Relaxed structures from a DFT study of the Si vacancy at the Si core of the Frank partial of vacancy type in SiC (P63mc)

They can include metastable forms and reference structures, such as a clean host or a free molecule. Learned potentials proposed many of the starting structures, and made any amorphous part.

The defect in the perfect supercell (C384Si383, charge -3, net moment 1 μB), relaxed in r2SCAN:
767
Lattice="15.992 -20.1532 0 15.992 20.1532 0 0 0 12.3107" pbc="T T T"
Si 17.763 -17.648 0.007
C 10.661 -13.227 0
Si 14.216 -12.598 0
Si 19.545 -12.599 0
C 8.885 -10.702 0
C 14.215 -10.7 0
C 19.547 -10.7 0
Si 10.66 -10.077 0
Si 15.992 -10.08 0
Si 21.324 -10.079 0
C 10.662 -8.189 0
C 15.993 -8.188 0
C 21.323 -8.189 0.001
Si 7.104 -7.554 0
Si 12.437 -7.558 0
Si 17.769 -7.559 0.001
Si 23.102 -7.558 0.002
C 12.441 -5.663 0
C 17.769 -5.663 0.001
C 23.099 -5.663 0.003
Si 5.324 -5.028 0.009
Si 10.659 -5.039 0
Si 15.992 -5.04 0.001
Si 21.325 -5.04 0.002
Si 26.662 -5.036 0.004
C 15.993 -3.151 0.001
C 21.321 -3.151 0.002
C 26.649 -3.149 0.004
Si 3.53 -2.537 0.043
Si 14.215 -2.521 0
Si 19.547 -2.52 0.001
Si 24.882 -2.52 0.003
C 14.216 -0.626 0
C 19.545 -0.626 0.001
C 24.874 -0.625 0.001
C 30.202 -0.617 0.001
Si 0.027 -0.018 0.042
Si 5.313 -0.012 0
Si 10.656 -0.004 -0.001
Si 15.991 -0.002 0.001
Si 21.325 -0.002 0.001
Si 26.661 -0.005 0.004
C 10.662 1.887 -0.001
C 15.992 1.886 0.001
C 21.323 1.887 0.001
C 26.653 1.888 0
Si 7.101 2.514 -0.001
Si 12.436 2.517 0
Si 17.769 2.519 0.001
Si 23.103 2.517 0.001
Si 28.439 2.513 0.001
C 7.11 4.414 -0.001
C 12.439 4.412 0.001
C 17.769 4.412 0.001
C 23.099 4.412 0.001
Si 5.33 5.035 0
Si 10.66 5.036 0.001
Si 15.992 5.038 0.001
Si 21.324 5.037 0.001
Si 26.657 5.035 0
C 10.662 6.924 0.001
C 15.992 6.923 0.001
C 21.323 6.924 0.001
Si 8.884 7.556 0.001
Si 14.216 7.559 0.002
Si 19.546 7.559 0.001
Si 24.877 7.557 0
C 14.216 9.449 0.002
C 19.547 9.448 0.001
C 8.885 9.451 0.001
Si 10.664 10.078 0.002
Si 15.995 10.083 0.004
Si 21.322 10.078 -0.001
C 10.662 11.963 0.003
C 15.994 11.961 0.004
Si 12.445 12.601 0.004
Si 17.773 12.61 0.006
C 12.438 14.489 0.004
C 17.774 14.485 0.003
Si 16.006 15.125 0.024
Si 14.228 17.646 0.026
Si 15.116 -17.647 1.537
C 15.102 -15.735 1.537
Si 13.331 -15.121 1.538
Si 18.657 -15.125 1.538
C 13.326 -13.225 1.538
C 18.658 -13.226 1.538
Si 11.551 -12.597 1.539
Si 16.881 -12.6 1.538
C 11.55 -10.701 1.539
C 16.881 -10.7 1.539
C 22.212 -10.701 1.539
Si 7.994 -10.076 1.539
Si 13.326 -10.079 1.539
Si 18.658 -10.08 1.539
C 7.997 -8.191 1.539
C 13.327 -8.189 1.539
C 18.658 -8.189 1.539
C 23.989 -8.189 1.541
Si 9.77 -7.556 1.539
Si 15.103 -7.559 1.539
Si 20.436 -7.559 1.54
Si 25.769 -7.555 1.542
C 9.776 -5.664 1.538
C 15.105 -5.663 1.539
C 20.434 -5.663 1.54
C 25.764 -5.663 1.542
Si 7.991 -5.038 1.538
Si 13.326 -5.04 1.539
Si 18.659 -5.04 1.54
Si 23.993 -5.039 1.541
C 2.798 -3.199 1.521
C 8.002 -3.151 1.537
C 13.329 -3.151 1.539
C 18.657 -3.151 1.54
C 23.985 -3.151 1.541
C 29.31 -3.15 1.547
Si 6.204 -2.528 1.536
Si 11.548 -2.521 1.538
Si 16.881 -2.52 1.539
Si 22.214 -2.52 1.54
Si 27.554 -2.521 1.546
C 6.22 -0.627 1.536
C 11.551 -0.626 1.538
C 16.881 -0.626 1.539
C 22.21 -0.625 1.54
C 27.539 -0.624 1.541
C 0.879 -0.486 1.522
Si 2.605 -0.041 1.53
Si 7.984 -0.007 1.537
Si 13.324 -0.002 1.539
Si 18.658 -0.002 1.54
Si 23.992 -0.003 1.541
Si 29.336 -0.011 1.546
C 2.684 1.902 1.536
C 7.997 1.887 1.538
C 13.327 1.886 1.539
C 18.657 1.886 1.54
C 23.988 1.887 1.54
C 29.318 1.889 1.539
Si 4.434 2.516 1.537
Si 9.768 2.515 1.538
Si 15.103 2.518 1.539
Si 20.436 2.518 1.54
Si 25.771 2.515 1.54
C 4.45 4.422 1.538
C 9.774 4.412 1.539
C 15.104 4.411 1.54
C 20.434 4.412 1.54
C 25.765 4.413 1.539
Si 7.994 5.034 1.539
Si 13.326 5.037 1.54
Si 18.658 5.038 1.54
Si 23.991 5.036 1.539
C 7.997 6.926 1.539
C 13.327 6.924 1.54
C 18.658 6.923 1.54
C 23.988 6.924 1.539
Si 6.218 7.555 1.539
Si 11.55 7.558 1.54
Si 16.881 7.56 1.54
Si 22.212 7.558 1.54
C 11.55 9.45 1.541
C 16.881 9.448 1.541
C 22.212 9.448 1.54
Si 7.997 10.076 1.54
Si 13.329 10.081 1.542
Si 18.657 10.084 1.541
C 13.327 11.961 1.542
C 18.661 11.959 1.541
Si 15.109 12.609 1.546
Si 20.439 12.6 1.54
C 15.102 14.484 1.546
C 20.448 14.462 1.538
Si 13.342 15.125 1.544
Si 18.655 15.181 1.541
Si 3.51 -2.539 3.02
Si 16.017 20.113 3.022
C 15.981 -18.251 3.091
Si 17.762 -17.651 3.065
C 17.769 -15.737 3.077
Si 15.992 -15.125 3.077
C 10.661 -13.227 3.078
C 15.992 -13.226 3.077
C 21.324 -13.225 3.079
Si 14.216 -12.599 3.077
Si 19.545 -12.6 3.077
C 8.885 -10.702 3.078
C 14.215 -10.7 3.078
C 19.547 -10.701 3.078
Si 10.66 -10.077 3.078
Si 15.992 -10.08 3.077
Si 21.324 -10.079 3.078
C 10.662 -8.189 3.078
C 15.993 -8.188 3.078
C 21.323 -8.189 3.079
Si 7.103 -7.554 3.078
Si 12.437 -7.558 3.078
Si 17.77 -7.559 3.078
Si 23.102 -7.558 3.079
C 7.112 -5.665 3.079
C 12.44 -5.663 3.078
C 17.77 -5.663 3.078
C 23.099 -5.663 3.08
Si 5.321 -5.029 3.067
Si 10.659 -5.039 3.077
Si 15.993 -5.04 3.078
Si 21.326 -5.04 3.079
Si 26.663 -5.035 3.082
C 10.665 -3.151 3.077
C 15.993 -3.151 3.078
C 21.321 -3.151 3.079
C 5.348 -3.147 3.09
C 26.646 -3.15 3.082
Si 8.88 -2.522 3.076
Si 14.215 -2.52 3.077
Si 19.547 -2.52 3.079
Si 24.881 -2.52 3.081
C 3.551 -0.629 3.07
C 8.886 -0.626 3.076
C 14.216 -0.626 3.077
C 19.545 -0.626 3.079
C 24.874 -0.625 3.08
C 30.202 -0.627 3.08
Si 5.308 -0.014 3.071
Si 10.656 -0.004 3.077
Si 15.991 -0.002 3.078
Si 21.325 -0.002 3.079
Si 26.661 -0.005 3.079
C 5.333 1.887 3.075
C 10.662 1.887 3.077
C 15.992 1.886 3.078
C 21.323 1.887 3.079
C 26.653 1.888 3.079
Si 7.1 2.513 3.076
Si 12.436 2.517 3.078
Si 17.769 2.519 3.078
Si 23.103 2.517 3.078
Si 28.439 2.513 3.077
C 7.11 4.413 3.078
C 12.439 4.412 3.078
C 17.769 4.411 3.079
C 23.099 4.412 3.078
C 28.43 4.415 3.078
Si 5.329 5.034 3.076
Si 10.66 5.036 3.078
Si 15.992 5.038 3.079
Si 21.324 5.037 3.078
Si 26.658 5.034 3.078
C 10.662 6.924 3.078
C 15.992 6.923 3.079
C 21.323 6.923 3.079
Si 8.884 7.556 3.078
Si 14.216 7.559 3.079
Si 19.546 7.559 3.079
Si 24.877 7.557 3.078
C 14.216 9.448 3.08
C 19.547 9.448 3.079
C 8.885 9.451 3.079
Si 10.664 10.078 3.079
Si 15.994 10.084 3.08
Si 21.322 10.078 3.08
C 10.662 11.963 3.08
C 15.993 11.959 3.083
C 21.326 11.955 3.082
Si 12.445 12.601 3.081
Si 17.768 12.618 3.076
C 12.438 14.49 3.082
C 17.768 14.489 3.075
Si 15.995 15.178 3.079
Si 14.265 17.617 3.082
C 15.911 16.953 3.181
Si 15.108 -17.637 4.611
C 15.099 -15.73 4.621
Si 13.329 -15.118 4.617
Si 18.654 -15.124 4.612
C 13.325 -13.224 4.616
C 18.658 -13.226 4.616
Si 11.551 -12.597 4.616
Si 16.881 -12.6 4.615
C 11.55 -10.7 4.617
C 16.881 -10.7 4.616
C 22.212 -10.701 4.617
Si 7.995 -10.076 4.617
Si 13.327 -10.079 4.616
Si 18.658 -10.08 4.617
C 7.998 -8.19 4.617
C 13.327 -8.189 4.617
C 18.658 -8.189 4.617
C 23.988 -8.189 4.618
Si 9.771 -7.556 4.617
Si 15.103 -7.559 4.617
Si 20.436 -7.559 4.617
Si 25.769 -7.555 4.619
C 9.776 -5.663 4.617
C 15.105 -5.663 4.617
C 20.434 -5.663 4.618
C 25.764 -5.663 4.62
Si 7.992 -5.036 4.614
Si 13.326 -5.04 4.616
Si 18.659 -5.04 4.617
Si 23.993 -5.038 4.619
C 2.662 -3.151 4.607
C 13.329 -3.151 4.616
C 18.657 -3.151 4.617
C 23.984 -3.15 4.62
C 8.007 -3.15 4.621
C 29.286 -3.146 4.629
Si 6.215 -2.523 4.609
Si 11.549 -2.521 4.616
Si 16.881 -2.52 4.617
Si 22.213 -2.52 4.618
Si 27.543 -2.522 4.626
C 0.885 -0.628 4.608
C 6.221 -0.624 4.614
C 11.551 -0.625 4.615
C 16.881 -0.626 4.617
C 22.209 -0.625 4.618
C 27.537 -0.623 4.62
Si 2.653 -0.022 4.596
Si 7.987 -0.006 4.614
Si 13.325 -0.002 4.616
Si 18.658 -0.002 4.617
Si 23.991 -0.003 4.618
Si 29.332 -0.011 4.606
C 2.664 1.885 4.612
C 7.998 1.887 4.616
C 13.328 1.886 4.617
C 18.657 1.886 4.617
C 23.987 1.887 4.617
C 29.316 1.889 4.619
Si 4.434 2.509 4.61
Si 9.769 2.516 4.616
Si 15.103 2.518 4.617
Si 20.436 2.518 4.617
Si 25.77 2.515 4.617
C 4.443 4.413 4.614
C 9.774 4.412 4.617
C 15.104 4.411 4.617
C 20.434 4.412 4.617
C 25.764 4.413 4.617
Si 7.994 5.034 4.616
Si 13.326 5.037 4.617
Si 18.658 5.038 4.617
Si 23.991 5.036 4.617
C 7.997 6.925 4.617
C 13.327 6.923 4.618
C 18.658 6.923 4.618
C 23.988 6.924 4.617
Si 6.219 7.555 4.617
Si 11.55 7.557 4.617
Si 16.881 7.56 4.618
Si 22.212 7.557 4.618
C 11.549 9.448 4.618
C 16.881 9.448 4.619
C 22.213 9.448 4.619
Si 7.998 10.076 4.618
Si 13.328 10.078 4.618
Si 18.657 10.083 4.617
C 13.323 11.955 4.62
C 18.658 11.962 4.617
Si 15.104 12.601 4.624
Si 20.431 12.603 4.614
C 15.097 14.462 4.629
C 20.435 14.489 4.614
Si 13.341 15.125 4.621
Si 18.646 15.129 4.601
Si 16.853 17.615 4.551
Si 17.767 -17.645 6.147
Si 5.323 -5.034 6.149
Si 3.539 -2.524 6.135
Si 0.008 -0.014 6.136
Si 5.322 -0.009 6.149
Si 15.988 15.126 6.148
Si 14.223 17.625 6.148
C 15.989 -18.265 6.154
C 17.768 -15.739 6.154
Si 15.991 -15.119 6.154
C 10.661 -13.227 6.155
C 15.993 -13.224 6.156
C 21.323 -13.227 6.155
Si 14.216 -12.598 6.155
Si 19.545 -12.6 6.154
C 8.885 -10.702 6.156
C 14.216 -10.7 6.155
C 19.547 -10.701 6.155
Si 10.661 -10.077 6.155
Si 15.993 -10.079 6.155
Si 21.324 -10.079 6.156
C 10.663 -8.189 6.155
C 15.993 -8.188 6.155
C 21.323 -8.189 6.156
Si 7.104 -7.554 6.155
Si 12.437 -7.558 6.155
Si 17.77 -7.559 6.156
Si 23.102 -7.558 6.157
C 7.109 -5.663 6.155
C 12.441 -5.663 6.155
C 17.77 -5.663 6.156
C 23.098 -5.663 6.158
Si 10.66 -5.039 6.155
Si 15.993 -5.04 6.155
Si 21.325 -5.04 6.157
Si 26.658 -5.036 6.16
C 10.668 -3.15 6.156
C 15.994 -3.151 6.155
C 21.32 -3.151 6.157
C 5.332 -3.149 6.153
C 26.638 -3.15 6.165
Si 8.884 -2.521 6.154
Si 14.216 -2.52 6.155
Si 19.547 -2.52 6.156
Si 24.876 -2.52 6.161
C 3.553 -0.625 6.15
C 8.887 -0.625 6.154
C 14.216 -0.625 6.155
C 19.545 -0.626 6.156
C 24.873 -0.624 6.158
C 30.206 -0.626 6.155
Si 10.658 -0.003 6.154
Si 15.992 -0.002 6.155
Si 21.324 -0.002 6.156
Si 26.659 -0.004 6.155
C 5.33 1.887 6.153
C 10.663 1.887 6.155
C 15.993 1.886 6.156
C 21.322 1.887 6.156
C 26.651 1.888 6.157
Si 7.101 2.514 6.153
Si 12.436 2.518 6.155
Si 17.769 2.519 6.156
Si 23.102 2.517 6.156
Si 28.436 2.513 6.153
C 7.108 4.413 6.155
C 12.439 4.412 6.156
C 17.769 4.411 6.156
C 23.099 4.412 6.156
C 28.428 4.415 6.156
Si 5.327 5.032 6.153
Si 10.66 5.036 6.156
Si 15.992 5.038 6.156
Si 21.324 5.037 6.156
Si 26.656 5.035 6.155
C 10.662 6.924 6.156
C 15.993 6.923 6.157
C 21.323 6.924 6.156
Si 8.884 7.556 6.156
Si 14.216 7.559 6.157
Si 19.546 7.56 6.156
Si 24.877 7.557 6.156
C 14.216 9.448 6.158
C 19.546 9.45 6.157
C 8.885 9.451 6.157
Si 10.663 10.077 6.157
Si 15.995 10.079 6.159
Si 21.322 10.08 6.156
C 10.661 11.963 6.158
C 15.995 11.955 6.162
C 21.323 11.963 6.156
Si 12.443 12.601 6.157
Si 17.768 12.605 6.154
C 12.434 14.489 6.161
C 17.769 14.49 6.155
C 15.998 17.007 6.17
Si 15.108 -17.641 7.69
C 15.102 -15.737 7.692
Si 13.328 -15.12 7.693
Si 18.654 -15.122 7.692
C 13.327 -13.226 7.694
C 18.658 -13.226 7.693
Si 11.551 -12.597 7.694
Si 16.882 -12.597 7.693
C 11.55 -10.701 7.694
C 16.882 -10.699 7.694
C 22.212 -10.702 7.695
Si 7.995 -10.075 7.694
Si 13.327 -10.078 7.694
Si 18.658 -10.079 7.694
C 7.997 -8.189 7.694
C 13.328 -8.188 7.694
C 18.658 -8.188 7.695
C 23.988 -8.19 7.696
Si 9.771 -7.556 7.694
Si 15.104 -7.559 7.694
Si 20.436 -7.558 7.695
Si 25.768 -7.556 7.697
C 9.775 -5.663 7.694
C 15.106 -5.663 7.694
C 20.434 -5.663 7.696
C 25.762 -5.664 7.698
Si 7.992 -5.037 7.693
Si 13.327 -5.04 7.694
Si 18.659 -5.04 7.695
Si 23.991 -5.039 7.697
C 13.332 -3.151 7.694
C 18.657 -3.151 7.695
C 23.979 -3.151 7.698
C 2.67 -3.148 7.691
C 8.001 -3.15 7.692
C 29.317 -3.15 7.701
Si 6.212 -2.521 7.689
Si 11.552 -2.52 7.693
Si 16.881 -2.52 7.695
Si 22.21 -2.52 7.697
Si 27.547 -2.522 7.697
C 0.887 -0.622 7.691
C 6.221 -0.624 7.691
C 11.553 -0.625 7.693
C 16.881 -0.626 7.695
C 22.208 -0.625 7.696
C 27.541 -0.625 7.696
Si 2.663 -0.01 7.69
Si 7.991 -0.005 7.692
Si 13.325 -0.002 7.694
Si 18.658 -0.002 7.695
Si 23.99 -0.002 7.696
Si 29.329 -0.008 7.693
C 2.664 1.888 7.692
C 7.997 1.887 7.693
C 13.328 1.887 7.694
C 18.657 1.886 7.695
C 23.986 1.888 7.695
C 29.317 1.888 7.693
Si 4.437 2.512 7.692
Si 9.769 2.516 7.694
Si 15.103 2.518 7.695
Si 20.436 2.518 7.695
Si 25.768 2.516 7.694
C 4.442 4.413 7.693
C 9.774 4.412 7.694
C 15.104 4.412 7.695
C 20.434 4.412 7.695
C 25.763 4.414 7.694
Si 7.993 5.034 7.694
Si 13.326 5.037 7.695
Si 18.658 5.038 7.695
Si 23.989 5.037 7.695
C 7.997 6.925 7.694
C 13.327 6.924 7.695
C 18.658 6.923 7.695
C 23.988 6.925 7.695
Si 6.218 7.554 7.694
Si 11.55 7.558 7.695
Si 16.881 7.558 7.696
Si 22.211 7.559 7.695
C 16.882 9.446 7.697
C 11.55 9.45 7.696
C 22.212 9.451 7.695
Si 7.997 10.075 7.695
Si 13.33 10.08 7.696
Si 18.658 10.081 7.696
C 13.328 11.962 7.697
C 18.658 11.963 7.696
Si 15.109 12.603 7.697
Si 20.432 12.602 7.694
C 15.105 14.489 7.7
C 20.436 14.491 7.694
Si 13.333 15.118 7.698
Si 18.651 15.121 7.691
Si 16.877 17.631 7.691
C 15.989 -18.261 9.229
Si 17.767 -17.642 9.234
C 17.768 -15.738 9.231
Si 15.99 -15.117 9.23
C 10.661 -13.227 9.233
C 15.993 -13.223 9.231
C 21.323 -13.227 9.232
Si 14.216 -12.598 9.233
Si 19.545 -12.599 9.233
C 8.885 -10.702 9.233
C 14.216 -10.7 9.233
C 19.547 -10.701 9.233
Si 10.661 -10.077 9.233
Si 15.993 -10.079 9.233
Si 21.324 -10.079 9.233
C 10.663 -8.189 9.232
C 15.993 -8.188 9.233
C 21.323 -8.189 9.234
Si 7.105 -7.554 9.233
Si 12.438 -7.558 9.233
Si 17.77 -7.559 9.234
Si 23.102 -7.558 9.235
C 7.11 -5.663 9.232
C 12.441 -5.663 9.232
C 17.77 -5.663 9.234
C 23.098 -5.664 9.236
Si 5.324 -5.034 9.236
Si 10.661 -5.039 9.232
Si 15.993 -5.04 9.233
Si 21.325 -5.04 9.235
Si 26.659 -5.037 9.237
C 10.669 -3.151 9.229
C 15.994 -3.151 9.234
C 21.319 -3.151 9.236
C 26.645 -3.15 9.235
C 5.337 -3.149 9.228
Si 3.549 -2.522 9.238
Si 8.886 -2.521 9.229
Si 14.216 -2.52 9.233
Si 19.546 -2.52 9.235
Si 24.878 -2.52 9.235
C 3.556 -0.623 9.23
C 8.888 -0.624 9.23
C 14.216 -0.625 9.233
C 19.545 -0.626 9.234
C 24.874 -0.625 9.234
C 30.207 -0.623 9.235
Si 0.009 -0.006 9.239
Si 5.325 -0.007 9.232
Si 10.658 -0.003 9.232
Si 15.992 -0.002 9.233
Si 21.324 -0.002 9.234
Si 26.659 -0.004 9.235
C 5.331 1.888 9.231
C 10.663 1.887 9.232
C 15.993 1.886 9.234
C 21.322 1.887 9.234
C 26.651 1.888 9.232
Si 7.102 2.514 9.232
Si 12.437 2.518 9.233
Si 17.769 2.519 9.234
Si 23.102 2.517 9.234
Si 28.435 2.515 9.233
C 7.108 4.413 9.232
C 12.439 4.412 9.233
C 17.769 4.412 9.234
C 23.099 4.413 9.234
C 28.427 4.415 9.231
Si 5.327 5.032 9.233
Si 10.66 5.036 9.233
Si 15.992 5.038 9.234
Si 21.324 5.037 9.234
Si 26.655 5.035 9.233
C 10.662 6.924 9.234
C 15.992 6.923 9.235
C 21.323 6.924 9.233
Si 8.884 7.556 9.233
Si 14.216 7.559 9.234
Si 19.546 7.559 9.234
Si 24.877 7.557 9.233
C 14.216 9.449 9.235
C 19.547 9.45 9.234
C 8.885 9.451 9.234
Si 10.664 10.078 9.235
Si 15.995 10.08 9.235
Si 21.322 10.08 9.234
C 10.662 11.963 9.236
C 15.994 11.959 9.235
C 21.324 11.964 9.233
Si 12.444 12.6 9.237
Si 17.77 12.604 9.236
C 12.437 14.49 9.238
C 17.771 14.49 9.234
Si 15.993 15.124 9.242
C 15.999 17.008 9.234
Si 14.224 17.631 9.243
Si 15.106 -17.63 10.77
C 15.098 -15.726 10.762
Si 13.328 -15.116 10.769
Si 18.654 -15.122 10.773
C 13.325 -13.223 10.771
C 18.658 -13.226 10.771
Si 11.55 -12.596 10.772
Si 16.881 -12.599 10.772
C 11.549 -10.7 10.772
C 16.881 -10.7 10.772
C 22.212 -10.701 10.772
Si 7.995 -10.076 10.772
Si 13.326 -10.079 10.772
Si 18.658 -10.08 10.772
C 7.998 -8.19 10.771
C 13.328 -8.188 10.772
C 18.658 -8.189 10.772
C 23.989 -8.189 10.774
Si 9.771 -7.557 10.771
Si 15.103 -7.559 10.772
Si 20.436 -7.559 10.773
Si 25.769 -7.555 10.775
C 9.777 -5.664 10.77
C 15.105 -5.663 10.772
C 20.434 -5.663 10.774
C 25.764 -5.663 10.775
Si 7.994 -5.036 10.772
Si 13.326 -5.04 10.772
Si 18.659 -5.04 10.773
Si 23.992 -5.039 10.775
C 13.329 -3.151 10.771
C 18.657 -3.151 10.773
C 23.985 -3.151 10.774
C 2.675 -3.149 10.769
C 8.012 -3.15 10.762
C 29.305 -3.146 10.775
Si 6.223 -2.522 10.77
Si 11.549 -2.521 10.771
Si 16.881 -2.52 10.773
Si 22.213 -2.52 10.774
Si 27.545 -2.52 10.774
C 0.89 -0.616 10.769
C 6.224 -0.623 10.768
C 11.552 -0.625 10.771
C 16.881 -0.626 10.773
C 22.209 -0.625 10.773
C 27.539 -0.623 10.772
Si 2.663 -0.013 10.784
Si 7.99 -0.005 10.77
Si 13.325 -0.002 10.772
Si 18.658 -0.002 10.773
Si 23.992 -0.003 10.774
Si 29.33 -0.005 10.78
C 2.665 1.889 10.77
C 7.999 1.888 10.77
C 13.328 1.886 10.772
C 18.657 1.886 10.773
C 23.987 1.887 10.773
C 29.315 1.892 10.768
Si 4.436 2.511 10.774
Si 9.769 2.516 10.771
Si 15.103 2.518 10.773
Si 20.436 2.518 10.773
Si 25.77 2.516 10.773
C 4.443 4.415 10.771
C 9.774 4.413 10.772
C 15.104 4.411 10.773
C 20.434 4.412 10.773
C 25.764 4.413 10.772
Si 7.994 5.034 10.772
Si 13.326 5.037 10.773
Si 18.658 5.038 10.773
Si 23.991 5.036 10.772
C 7.997 6.926 10.772
C 13.327 6.924 10.773
C 18.658 6.923 10.773
C 23.988 6.924 10.772
Si 6.219 7.556 10.771
Si 11.55 7.557 10.773
Si 16.881 7.56 10.774
Si 22.212 7.557 10.772
C 11.55 9.449 10.774
C 16.881 9.449 10.774
C 22.213 9.448 10.771
Si 7.998 10.076 10.773
Si 13.329 10.079 10.775
Si 18.658 10.082 10.774
C 13.326 11.959 10.775
C 18.659 11.961 10.774
Si 15.108 12.6 10.776
Si 20.433 12.603 10.775
C 15.103 14.477 10.774
C 20.436 14.49 10.773
Si 13.337 15.122 10.78
Si 18.652 15.127 10.783
Si 16.896 17.646 10.798
C 15.902 16.942 12.158
C 15.978 -18.241 12.286
C 17.769 -15.736 12.308
Si 15.991 -15.124 12.308
C 15.992 -13.225 12.309
C 21.324 -13.225 12.309
C 7.113 -5.665 12.308
C 10.666 -3.151 12.309
C 5.359 -3.147 12.287
Si 8.881 -2.522 12.309
C 3.558 -0.627 12.306
C 8.886 -0.625 12.309
C 5.334 1.889 12.309
C 28.43 4.416 12.309
C 21.326 11.955 12.308
